Relaxed structures from a DFT study of these cases:
- an N dangling bond (backed by three Ga) with O in place of the N near the interface of Al2O3 on Al0.25Ga0.75N(0001)
- an N dangling bond (backed by three Ga) near the interface of Al2O3 on Al0.25Ga0.75N(0001)

They can include metastable forms and reference structures, such as a clean host or a free molecule. Learned potentials proposed many of the starting structures, and made any amorphous part.

A periodic cell (Al71Ga56H3N74O80), relaxed in r2SCAN:
284
Lattice="11.4785 0 0 -0.4415 11.47 0 -0.3357 -0.4538 23.5157" pbc="T T T"
N 3.467 0.891 0.02
N 5.574 3.176 0.043
N 2.51 3.988 0.124
N 10.951 4.779 0.116
N 7.842 5.493 0.069
N 0.794 10.112 0.066
N 8.737 2.394 0.15
N 4.703 6.287 0.207
N 6.919 8.595 0.189
N 6.529 0.167 0.317
O 0.35 1.683 0.345
N 1.728 7.086 0.279
N 10.039 7.843 0.327
N 3.942 9.331 0.258
N 9.121 10.936 0.33
Al 5.164 1.46 0.729
Ga 2.165 2.176 0.733
Ga 7.349 3.718 0.687
Ga 10.475 3.002 0.762
Ga 4.314 4.459 0.769
Ga 1.215 5.257 0.809
Ga 9.569 5.996 0.811
Ga 6.535 6.762 0.782
Al 3.481 7.574 0.847
Ga 2.561 10.625 0.766
Ga 10.954 11.347 0.819
Al 8.279 0.721 0.882
Ga 0.349 8.361 0.853
Ga 8.667 9.096 0.9
Al 5.66 9.838 0.862
N 5.164 1.392 2.674
N 2.151 2.17 2.71
N 10.505 2.974 2.715
N 7.391 3.725 2.688
N 4.308 4.49 2.728
N 6.517 6.798 2.737
N 3.391 7.559 2.735
N 5.654 9.893 2.749
N 2.546 10.669 2.727
N 8.233 0.683 2.761
N 1.233 5.305 2.761
N 9.606 6.014 2.765
N 0.388 8.307 2.794
N 8.719 9.092 2.816
N 10.941 11.367 2.762
Al 6.496 0.184 3.342
Al 3.438 0.932 3.343
Ga 0.359 1.699 3.348
Ga 5.632 3.193 3.321
Ga 2.542 3.977 3.349
Ga 8.727 2.475 3.36
Ga 10.944 4.749 3.386
Ga 7.826 5.501 3.359
Ga 4.746 6.283 3.353
Al 1.677 7.046 3.377
Ga 10.063 7.808 3.383
Ga 6.946 8.579 3.406
Ga 3.863 9.364 3.35
Ga 0.803 10.114 3.404
Ga 9.156 10.891 3.398
N 6.517 0.178 5.243
N 3.402 0.895 5.259
N 0.308 1.722 5.312
N 8.779 2.475 5.318
N 5.641 3.213 5.28
N 2.539 3.977 5.301
N 10.924 4.706 5.345
N 7.807 5.543 5.313
N 4.791 6.314 5.311
N 1.661 7.035 5.276
N 10.031 7.838 5.335
N 3.836 9.386 5.302
N 0.823 10.125 5.349
N 6.985 8.561 5.357
N 9.167 10.838 5.35
Ga 8.28 0.679 5.929
Ga 5.172 1.429 5.905
Ga 2.093 2.19 5.946
Al 10.502 2.957 5.949
Ga 7.411 3.733 5.92
Ga 4.317 4.506 5.892
Ga 9.602 6.025 5.923
Al 6.527 6.805 5.91
Ga 3.426 7.58 5.918
Ga 0.343 8.326 5.94
Al 8.731 9.085 5.933
Ga 5.63 9.867 5.917
Al 2.548 10.631 5.929
Ga 11.386 -0.081 5.962
Ga 1.219 5.255 5.954
N 4.27 4.495 7.834
N 6.533 6.807 7.798
N 8.752 9.097 7.829
N 2.567 10.606 7.829
N -0.059 -0.051 7.921
N 8.284 0.705 7.888
N 5.16 1.445 7.856
N 2.057 2.227 7.925
N 10.498 2.903 7.861
N 7.439 3.699 7.874
N 1.251 5.225 7.93
N 9.617 6.011 7.866
N 3.432 7.623 7.87
N 0.346 8.315 7.889
N 5.584 9.875 7.865
Ga 5.628 3.235 8.442
Ga 4.758 6.299 8.416
Ga 6.962 8.617 8.443
Ga 6.501 0.192 8.505
Ga 3.395 0.922 8.513
Al 0.33 1.688 8.544
Al 8.749 2.447 8.466
Al 2.573 3.969 8.48
Ga 10.906 4.719 8.508
Ga 7.839 5.523 8.47
Ga 1.679 7.052 8.509
Ga 10.056 7.792 8.51
Al 3.856 9.377 8.474
Ga 0.807 10.095 8.538
Ga 9.194 10.883 8.503
N 4.768 6.279 10.335
N 8.778 2.465 10.351
N 5.605 3.27 10.379
N 2.655 3.98 10.391
N 7.812 5.535 10.42
N 6.938 8.697 10.378
N 3.856 9.414 10.371
N 9.214 10.883 10.449
N 6.461 0.205 10.467
N 3.369 0.89 10.484
N 0.304 1.681 10.495
N 10.877 4.696 10.48
N 1.694 7.029 10.484
N 10.062 7.758 10.457
N 0.851 10.045 10.504
Ga 7.407 3.714 10.92
Ga 1.236 5.2 10.891
Ga 5.124 1.514 11.033
Al 10.46 2.929 11.048
Al 4.385 4.562 10.988
Ga 6.503 6.863 10.962
Ga 3.495 7.597 10.977
Ga 8.747 9.106 11.004
Al 5.596 9.907 10.993
Ga 8.28 0.683 11.068
Ga 2.085 2.229 11.067
Ga 0.34 8.257 11.147
Al 2.554 10.598 11.114
Ga -0.06 -0.184 11.187
Ga 9.541 6.008 11.176
H 8.312 0.686 12.602
O 4.747 4.766 12.747
O 1.169 4.992 12.721
O 6.6 7.339 12.729
O 5.34 9.904 12.733
O 7.341 3.365 12.754
O 3.875 7.476 12.781
O 9.068 8.958 12.826
O 4.737 2.025 12.853
O 10.411 2.975 12.874
O 2.593 10.783 12.91
O 1.874 2.425 12.989
O 9.007 6.104 13.009
O 0.236 7.875 13.049
O -0.244 10.725 12.991
Al 5.695 3.389 13.627
Al 8.159 7.642 13.559
Al 8.766 2.848 13.75
Al 0.518 3.565 13.671
Al 5.324 8.288 13.699
Al 3.992 6.029 13.805
Al 0.841 6.374 13.785
Al 4.171 10.734 13.835
Al 3.321 2.171 13.989
Al 10.576 9.189 13.95
Al 1.145 11.156 14.187
O 8.693 1.279 14.625
O -0.359 5.349 14.597
O 2.408 6.17 14.656
O 5.552 0.398 14.82
O 4.144 3.551 14.84
Al 9.338 5.7 14.797
O 6.967 8.559 14.757
O 5.104 6.77 14.922
O 4.245 9.303 14.868
O 3.104 0.692 14.997
O 9.605 7.599 14.986
O 0.444 0.803 15.058
O 6.686 2.912 15.089
O 9.031 3.948 15.056
O 0.755 9.65 15.122
O 9.478 10.192 15.12
Al 10.172 0.445 15.259
Al 7.049 1.086 15.441
O 0.871 3.355 15.402
O 7.527 5.849 15.522
Al 8.005 9.543 15.847
Al 6.513 7.231 16.014
Al 7.501 4.137 16.182
Al -0.109 4.743 16.332
Al 4.516 0.756 16.357
Al 2.358 6.356 16.425
O 7.269 11.01 16.416
Al 0.559 1.93 16.553
Al 4.351 3.872 16.583
Al 4.034 9.032 16.559
O 2.519 8.104 16.737
O 10.315 1.283 16.78
O 9.75 5.692 16.816
Al 0.994 9.116 16.774
O 0.741 6.149 16.879
Al 9.652 7.474 16.907
O 6.153 1.342 17.043
O 7.989 8.167 16.981
O 3.819 2.274 17.126
O 5.931 4.429 17.228
O 5.313 7.948 17.227
O 3.27 5.121 17.293
O 10.81 8.781 17.297
O 3.956 10.663 17.301
O -0.202 3.412 17.549
O 8.488 3.705 17.667
Al 7.163 0.291 17.939
O 1.519 1.322 17.989
Al 9.612 2.387 17.95
O 1.57 9.808 18.363
Al 9.077 5.251 18.555
O 8.488 1.111 18.651
Al 3.265 2.235 18.804
O 9.722 7.123 18.863
Al 5.064 7.584 18.948
Al 5.887 4.547 19.05
Al 10.273 9.21 18.971
Al 1.519 -0.084 19.1
O 5.9 10.71 19.098
O 2.105 3.592 19.204
Al 2.921 5.222 19.247
O 8.677 10.018 19.207
Al 4.083 10.574 19.22
O -0.636 10.925 19.176
Al 0.275 3.37 19.336
O 4.645 5.92 19.311
O 3.74 8.733 19.273
O 1.684 6.564 19.363
O 3.403 0.532 19.471
O 10.557 2.068 19.48
O 4.788 3.19 19.528
O 10.638 4.848 19.488
Al 1.941 8.369 19.531
Al 9.848 0.397 19.566
O 7.524 5.126 19.573
Al -0.186 6.576 19.694
Al 7.106 9.606 19.73
O 6.491 8.013 19.812
O 0.115 8.431 19.953
O 1.588 -0.356 21.005
O 6.711 1.996 21.228
O 0.544 3.545 21.208
O 3.036 5.033 21.179
O 3.978 10.533 21.201
O 9.273 0.523 21.281
O 3.4 2.204 21.434
Al 5.219 2.851 21.412
O 5.786 4.676 21.425
O 2.038 8.583 21.355
Al 3.169 0.379 21.547
O 8.927 3.767 21.471
Al 7.583 5.044 21.509
O 10.81 6.284 21.46
O 7.234 9.673 21.503
O 8.011 6.84 21.608
O 4.815 7.556 21.605
O 10.017 9.195 21.625
Al 0.465 9.526 21.626
Al 10.586 4.459 21.713
Al 8.336 2.034 21.765
Al 2.226 3.548 21.754
Al 6.618 7.991 21.757
Al 4.46 5.809 21.853
Al 3.662 8.922 21.906
Al 9.622 7.457 22.014
Al 8.747 10.4 22.025
H 6.223 -0.305 22.807
H 1.358 6.652 22.773

A periodic cell (Al71Ga56H3N74O80, charge +2), relaxed in r2SCAN:
284
Lattice="11.4785 0 0 -0.4415 11.47 0 -0.3357 -0.4538 23.5157" pbc="T T T"
N 3.473 0.9 0.028
N 2.515 3.99 0.129
N 10.941 4.777 0.109
N 7.835 5.494 0.097
N 0.787 10.118 0.064
N 8.729 2.397 0.179
N 4.696 6.287 0.223
N 6.915 8.59 0.197
N 6.526 0.157 0.339
N 1.721 7.088 0.277
N 10.031 7.847 0.326
N 3.939 9.336 0.254
N 9.115 10.94 0.336
O 0.352 1.686 0.351
N 5.602 3.168 0.402
Ga 2.165 2.176 0.745
Al 5.152 1.399 0.801
Ga 10.483 3.001 0.767
Ga 7.398 3.732 0.751
Ga 4.282 4.489 0.812
Ga 1.204 5.261 0.803
Ga 9.573 6.006 0.813
Ga 6.531 6.766 0.795
Al 3.47 7.586 0.849
Ga 0.342 8.366 0.85
Ga 2.552 10.623 0.764
Ga 10.949 11.349 0.822
Al 8.274 0.715 0.901
Ga 8.663 9.099 0.904
Al 5.656 9.827 0.871
N 5.158 1.373 2.733
N 2.15 2.171 2.719
N 10.504 2.974 2.723
N 3.387 7.562 2.737
N 2.54 10.668 2.727
N 8.232 0.682 2.779
N 7.399 3.73 2.755
N 4.299 4.495 2.776
N 1.227 5.305 2.758
N 9.605 6.019 2.771
N 6.513 6.799 2.755
N 0.384 8.309 2.792
N 8.716 9.093 2.822
N 5.652 9.888 2.758
N 10.939 11.368 2.765
Ga 5.624 3.184 3.339
Al 6.502 0.168 3.368
Al 3.421 0.923 3.366
Ga 0.357 1.696 3.354
Ga 8.741 2.463 3.382
Ga 2.519 3.975 3.362
Ga 10.94 4.751 3.391
Ga 7.832 5.52 3.379
Ga 4.739 6.3 3.368
Al 1.67 7.048 3.377
Ga 10.065 7.813 3.386
Ga 6.946 8.584 3.414
Ga 3.857 9.367 3.355
Ga 0.799 10.113 3.405
Ga 9.159 10.889 3.405
N 6.518 0.174 5.263
N 3.397 0.894 5.274
N 0.307 1.722 5.318
N 8.778 2.474 5.337
N 5.64 3.213 5.298
N 2.537 3.977 5.31
N 10.923 4.708 5.35
N 7.809 5.544 5.33
N 4.788 6.315 5.321
N 1.657 7.035 5.275
N 10.029 7.839 5.339
N 3.834 9.386 5.306
N 0.82 10.125 5.35
N 6.985 8.562 5.364
N 9.167 10.837 5.356
Ga 8.282 0.674 5.937
Ga 5.168 1.423 5.913
Ga 7.411 3.732 5.931
Ga 4.312 4.507 5.901
Ga 9.607 6.03 5.931
Al 6.523 6.81 5.916
Ga 3.417 7.583 5.921
Ga 0.342 8.328 5.942
Al 8.73 9.086 5.936
Ga 5.625 9.862 5.923
Al 2.544 10.628 5.937
Ga 11.386 -0.081 5.964
Ga 2.09 2.189 5.957
Al 10.507 2.958 5.958
Ga 1.216 5.26 5.961
N 4.271 4.494 7.837
N 6.533 6.804 7.802
N 8.754 9.094 7.836
N 2.566 10.603 7.832
N -0.058 -0.055 7.925
N 8.288 0.701 7.895
N 5.162 1.442 7.862
N 2.058 2.225 7.929
N 10.5 2.902 7.869
N 7.443 3.697 7.882
N 1.252 5.224 7.93
N 9.619 6.011 7.871
N 3.431 7.62 7.868
N 0.348 8.312 7.889
N 5.587 9.871 7.872
Ga 5.628 3.234 8.444
Ga 4.755 6.298 8.418
Ga 6.963 8.612 8.448
Ga 6.502 0.188 8.501
Ga 3.394 0.918 8.517
Al 8.754 2.446 8.466
Al 2.572 3.967 8.485
Ga 10.911 4.719 8.514
Ga 7.842 5.524 8.476
Ga 1.679 7.051 8.513
Ga 10.062 7.793 8.514
Al 3.854 9.373 8.477
Ga 0.809 10.091 8.542
Ga 9.199 10.881 8.499
Al 0.334 1.685 8.551
N 4.77 6.279 10.331
N 8.781 2.452 10.358
N 5.609 3.268 10.374
N 2.658 3.977 10.391
N 7.818 5.534 10.42
N 6.942 8.691 10.379
N 3.858 9.409 10.367
N 6.466 0.203 10.469
N 3.37 0.886 10.482
N 0.308 1.676 10.496
N 10.881 4.694 10.48
N 1.696 7.027 10.48
N 10.067 7.756 10.457
N 0.85 10.041 10.503
N 9.221 10.876 10.453
Ga 7.408 3.714 10.913
Ga 1.242 5.199 10.894
Ga 8.28 0.675 11.044
Ga 5.122 1.514 11.029
Al 10.47 2.927 11.049
Al 4.387 4.562 10.984
Ga 6.503 6.855 10.966
Ga 3.496 7.596 10.98
Ga 8.747 9.099 11.01
Al 5.594 9.899 10.994
Ga 2.088 2.227 11.069
Al 2.555 10.593 11.11
Ga -0.051 -0.185 11.195
Ga 9.547 6.006 11.18
Ga 0.345 8.255 11.152
H 8.333 0.609 12.597
O 7.353 3.356 12.739
O 4.77 4.774 12.732
O 1.183 4.997 12.721
O 6.597 7.341 12.726
O 5.334 9.904 12.729
O 4.743 2.025 12.841
O 3.874 7.471 12.779
O 9.068 8.953 12.825
O 10.419 2.982 12.869
O 2.584 10.769 12.898
O 1.873 2.425 12.986
O 9.014 6.109 13.003
O 0.242 7.878 13.044
O -0.251 10.727 12.995
Al 5.702 3.392 13.608
Al 8.152 7.639 13.564
Al 8.779 2.868 13.74
Al 0.526 3.574 13.668
Al 5.318 8.292 13.699
Al 3.999 6.022 13.803
Al 0.856 6.382 13.783
Al 4.158 10.736 13.826
Al 3.325 2.168 13.974
Al 10.577 9.177 13.96
Al 1.146 11.147 14.183
O 8.695 1.269 14.563
O -0.345 5.359 14.596
O 2.417 6.174 14.661
O 5.564 0.395 14.798
O 4.145 3.565 14.802
Al 9.358 5.715 14.785
O 6.966 8.568 14.752
O 5.107 6.773 14.919
O 4.236 9.307 14.863
O 3.117 0.672 14.966
O 9.626 7.61 14.982
O 0.446 0.797 15.065
O 6.705 2.916 15.067
O 9.052 3.956 15.052
O 0.75 9.645 15.123
O 9.476 10.191 15.115
Al 10.17 0.442 15.237
Al 7.054 1.092 15.419
O 0.864 3.358 15.402
O 7.551 5.875 15.478
Al 8 9.552 15.843
Al 6.515 7.237 16.004
Al 7.519 4.159 16.139
Al 4.529 0.746 16.321
Al -0.109 4.75 16.332
Al 2.356 6.363 16.426
O 7.28 11.032 16.405
Al 0.528 1.938 16.532
Al 4.343 3.883 16.538
Al 4.028 9.038 16.552
O 10.28 1.306 16.754
O 9.751 5.702 16.817
O 2.515 8.11 16.751
Al 0.989 9.124 16.78
O 0.742 6.149 16.892
Al 9.656 7.486 16.899
O 6.146 1.353 17.023
O 3.798 2.273 17.039
O 7.991 8.171 16.975
O 5.93 4.49 17.126
O 5.315 7.964 17.22
O 3.263 5.111 17.287
O 10.805 8.793 17.311
O 3.946 10.674 17.294
O -0.212 3.417 17.551
O 8.467 3.724 17.659
Al 7.155 0.303 17.924
Al 9.592 2.401 17.947
O 1.514 1.318 17.974
O 1.567 9.823 18.374
Al 9.071 5.269 18.547
Al 3.113 2.187 18.642
O 8.463 1.135 18.662
Al 5.892 4.625 18.91
O 9.714 7.125 18.872
Al 5.06 7.611 18.94
Al 10.256 9.216 18.982
Al 1.499 -0.09 19.123
O 5.887 10.735 19.096
O 2.094 3.581 19.194
Al 2.921 5.221 19.223
O 8.661 10.038 19.218
Al 4.068 10.593 19.207
O -0.652 10.936 19.197
Al 0.256 3.38 19.34
O 4.65 5.94 19.282
O 3.735 8.749 19.281
O 4.807 3.242 19.36
O 1.68 6.563 19.369
O 3.394 0.577 19.471
O 10.548 2.07 19.475
O 10.616 4.845 19.51
Al 1.937 8.371 19.531
Al 9.823 0.409 19.575
O 7.493 5.139 19.559
Al -0.191 6.583 19.7
Al 7.086 9.629 19.74
O 6.482 8.03 19.818
O 0.108 8.44 19.958
O 1.599 -0.332 21.016
Al 5.185 2.893 21.069
O 0.551 3.547 21.212
O 3.047 5.026 21.155
O 3.977 10.547 21.193
O 9.226 0.539 21.29
O 6.622 1.994 21.345
O 2.034 8.595 21.356
O 3.503 2.251 21.474
O 8.89 3.758 21.471
O 5.754 4.629 21.461
Al 7.554 5.036 21.493
O 10.798 6.286 21.465
O 7.215 9.679 21.517
Al 3.196 0.399 21.551
O 7.99 6.823 21.617
O 4.808 7.546 21.613
O 10 9.2 21.625
Al 0.461 9.537 21.625
Al 10.571 4.457 21.696
Al 8.296 2.037 21.796
Al 2.239 3.558 21.756
Al 6.607 7.992 21.756
Al 4.45 5.803 21.866
Al 3.66 8.929 21.896
Al 9.607 7.459 22.01
Al 8.732 10.405 22.029
H 6.203 -0.301 22.828
H 1.348 6.66 22.771

A periodic cell (Al71Ga56H3N74O80, charge +1, net moment 1 μB), relaxed in r2SCAN:
284
Lattice="11.4785 0 0 -0.4415 11.47 0 -0.3357 -0.4538 23.5157" pbc="T T T"
N 3.469 0.897 0.011
N 5.578 3.18 0.039
N 2.515 3.986 0.114
N 10.959 4.778 0.12
N 7.851 5.495 0.074
N 0.792 10.117 0.062
N 8.743 2.396 0.16
N 4.705 6.289 0.21
N 6.92 8.597 0.19
N 6.532 0.17 0.318
O 0.352 1.684 0.346
N 1.731 7.088 0.277
N 10.043 7.845 0.327
N 3.943 9.337 0.254
N 9.121 10.937 0.329
Al 5.166 1.46 0.729
Ga 2.165 2.178 0.734
Ga 7.358 3.721 0.696
Ga 10.481 3.003 0.772
Ga 4.314 4.463 0.77
Ga 1.223 5.259 0.808
Ga 9.578 5.998 0.816
Ga 6.54 6.764 0.785
Al 3.483 7.579 0.848
Ga 2.56 10.629 0.763
Ga 10.954 11.35 0.821
Al 8.281 0.722 0.888
Ga 0.353 8.365 0.853
Ga 8.669 9.096 0.901
Al 5.662 9.841 0.863
N 5.166 1.395 2.673
N 2.154 2.172 2.71
N 10.508 2.977 2.723
N 7.394 3.727 2.692
N 4.311 4.491 2.728
N 6.52 6.8 2.74
N 3.394 7.564 2.735
N 2.548 10.673 2.724
N 8.236 0.686 2.766
N 1.238 5.307 2.76
N 9.611 6.017 2.769
N 0.392 8.311 2.794
N 8.721 9.095 2.818
N 5.657 9.896 2.75
N 10.942 11.369 2.764
Al 6.498 0.187 3.344
Al 3.441 0.935 3.342
Ga 5.634 3.195 3.323
Ga 2.545 3.978 3.348
Ga 3.866 9.368 3.35
Ga 0.362 1.7 3.35
Ga 8.73 2.477 3.364
Ga 10.949 4.751 3.387
Ga 7.829 5.504 3.36
Ga 4.748 6.286 3.351
Al 1.68 7.049 3.376
Ga 10.066 7.812 3.383
Ga 6.948 8.582 3.406
Ga 0.805 10.118 3.403
Ga 9.158 10.893 3.401
N 6.519 0.182 5.248
N 3.405 0.898 5.261
N 0.311 1.724 5.317
N 8.781 2.478 5.325
N 5.644 3.215 5.284
N 2.542 3.979 5.301
N 10.927 4.708 5.348
N 7.809 5.545 5.316
N 4.793 6.317 5.311
N 1.663 7.039 5.276
N 10.033 7.843 5.336
N 3.839 9.39 5.304
N 6.988 8.565 5.361
N 0.825 10.129 5.35
N 9.168 10.841 5.356
Ga 8.283 0.682 5.93
Ga 5.174 1.431 5.905
Ga 2.096 2.193 5.943
Al 10.504 2.959 5.949
Ga 7.413 3.736 5.92
Ga 4.318 4.51 5.888
Ga 1.223 5.259 5.949
Ga 9.605 6.03 5.917
Al 6.528 6.808 5.908
Ga 3.429 7.583 5.914
Ga 0.346 8.329 5.937
Al 8.733 9.088 5.933
Ga 5.631 9.87 5.916
Al 2.55 10.634 5.928
Ga 11.388 -0.079 5.961
N 4.271 4.498 7.832
N 6.533 6.81 7.799
N 8.754 9.101 7.835
N 2.568 10.609 7.832
N -0.06 -0.049 7.928
N 8.287 0.709 7.9
N 5.163 1.446 7.863
N 2.06 2.229 7.926
N 10.498 2.906 7.869
N 7.44 3.702 7.882
N 1.254 5.229 7.928
N 9.619 6.017 7.862
N 3.436 7.627 7.871
N 0.348 8.319 7.889
N 5.587 9.88 7.871
Ga 5.624 3.24 8.436
Ga 4.758 6.3 8.414
Ga 6.962 8.618 8.439
Ga 6.504 0.194 8.502
Ga 3.395 0.923 8.509
Al 0.334 1.69 8.54
Al 8.75 2.452 8.464
Al 2.574 3.972 8.474
Ga 10.911 4.727 8.497
Ga 7.843 5.531 8.46
Ga 1.682 7.057 8.5
Ga 10.06 7.794 8.505
Al 3.858 9.381 8.472
Ga 0.809 10.097 8.535
Ga 9.195 10.885 8.499
N 4.769 6.278 10.338
N 8.776 2.474 10.37
N 5.597 3.274 10.378
N 2.654 3.983 10.386
N 7.818 5.545 10.414
N 6.94 8.698 10.378
N 3.859 9.419 10.374
N 6.465 0.208 10.491
N 3.369 0.891 10.486
N 0.306 1.683 10.497
N 10.881 4.705 10.472
N 1.697 7.036 10.477
N 10.065 7.759 10.456
N 0.851 10.049 10.508
N 9.217 10.882 10.47
Ga 7.392 3.734 10.892
Ga 1.24 5.209 10.877
Ga 5.119 1.52 11.029
Al 10.474 2.942 11.03
Al 4.376 4.565 10.991
Ga 6.504 6.865 10.953
Ga 3.497 7.599 10.969
Ga 8.747 9.095 11.001
Al 5.598 9.9 10.993
Ga 8.284 0.681 11.057
Ga 2.089 2.235 11.06
Ga 0.343 8.258 11.136
Al 2.555 10.6 11.109
Ga -0.05 -0.179 11.188
Ga 9.546 6.009 11.173
O 7.324 3.406 12.739
O 1.183 5.01 12.711
O 6.603 7.324 12.726
O 5.355 9.898 12.738
O 4.717 4.748 12.765
O 3.876 7.484 12.776
O 9.063 8.947 12.825
O 4.749 2.013 12.852
O 10.419 3.021 12.858
O 2.588 10.776 12.915
O 1.888 2.438 12.983
O 9.007 6.079 13.02
O 0.237 7.877 13.044
O -0.267 10.731 13.003
H 8.527 0.681 13.354
Al 5.687 3.379 13.633
Al 8.159 7.625 13.555
Al 8.777 2.986 13.685
Al 0.544 3.589 13.657
Al 5.333 8.275 13.696
Al 3.986 6.041 13.797
Al 0.849 6.381 13.782
Al 4.163 10.696 13.825
Al 10.579 9.158 13.946
Al 3.326 2.15 13.986
O 8.703 1.161 14.243
Al 1.154 11.135 14.186
O -0.351 5.355 14.593
O 2.412 6.163 14.659
O 5.483 0.39 14.818
Al 9.352 5.709 14.823
O 6.965 8.556 14.752
O 4.205 3.478 14.874
O 5.11 6.761 14.914
O 4.247 9.282 14.867
O 3.062 0.698 15.016
O 0.462 0.801 15.031
O 9.604 7.602 14.984
O 6.784 2.846 15.068
O 9.054 3.933 15.078
O 0.738 9.639 15.122
O 9.462 10.186 15.097
Al 10.236 0.41 15.163
O 0.885 3.365 15.383
Al 6.934 1.07 15.467
O 7.524 5.833 15.525
Al 7.991 9.551 15.839
Al 6.508 7.225 16.012
Al 7.505 4.13 16.201
Al -0.1 4.743 16.327
O 7.277 11.078 16.34
Al 4.417 0.748 16.387
Al 2.353 6.354 16.428
Al 0.531 1.941 16.506
O 10.164 1.426 16.553
Al 4.325 3.85 16.615
Al 4.022 9.014 16.559
O 2.506 8.1 16.727
O 9.748 5.697 16.802
Al 0.982 9.114 16.783
O 0.737 6.15 16.882
Al 9.645 7.48 16.917
O 7.98 8.181 16.973
O 6.086 1.318 17.056
O 3.774 2.271 17.194
O 5.928 4.391 17.221
O 5.308 7.936 17.224
O 3.262 5.118 17.296
O 10.792 8.792 17.299
O 3.925 10.642 17.294
O -0.203 3.402 17.528
O 8.482 3.716 17.678
Al 7.147 0.288 17.929
O 1.39 1.23 17.893
Al 9.605 2.391 17.914
O 1.559 9.794 18.369
O 8.499 1.092 18.598
Al 9.085 5.255 18.562
Al 3.393 2.272 18.93
O 9.715 7.115 18.855
Al 5.06 7.576 18.951
Al 10.255 9.199 18.985
Al 1.492 -0.082 19.067
Al 5.914 4.558 19.053
O 5.885 10.698 19.07
O 2.129 3.561 19.209
Al 2.915 5.223 19.25
O 8.652 10.013 19.183
Al 4.059 10.561 19.213
O -0.659 10.905 19.195
Al 0.283 3.35 19.318
O 4.65 5.906 19.298
O 3.731 8.72 19.264
O 3.38 0.532 19.439
O 10.55 2.052 19.434
O 1.682 6.557 19.363
O 10.654 4.842 19.463
Al 1.931 8.364 19.535
Al 9.834 0.392 19.565
O 4.863 3.186 19.557
O 7.536 5.137 19.578
Al -0.186 6.566 19.693
Al 7.09 9.604 19.731
O 6.486 8.008 19.811
O 0.105 8.415 19.951
O 1.58 -0.35 20.993
O 6.725 1.984 21.241
O 0.542 3.53 21.193
O 3.044 5.027 21.172
O 3.965 10.533 21.18
O 9.268 0.524 21.275
O 3.409 2.202 21.387
O 5.798 4.686 21.44
O 2.032 8.587 21.354
Al 3.156 0.374 21.545
Al 5.254 2.857 21.464
O 8.935 3.766 21.47
Al 7.594 5.052 21.524
O 10.801 6.271 21.453
O 7.224 9.679 21.5
O 8.012 6.847 21.61
O 4.81 7.557 21.599
O 10.008 9.196 21.613
Al 0.459 9.535 21.623
Al 2.226 3.544 21.746
Al 10.594 4.45 21.722
Al 8.347 2.036 21.781
Al 6.615 7.992 21.761
Al 4.462 5.81 21.86
Al 3.657 8.923 21.904
Al 9.625 7.456 22.016
Al 8.741 10.401 22.026
H 6.231 -0.3 22.807
H 1.362 6.657 22.772
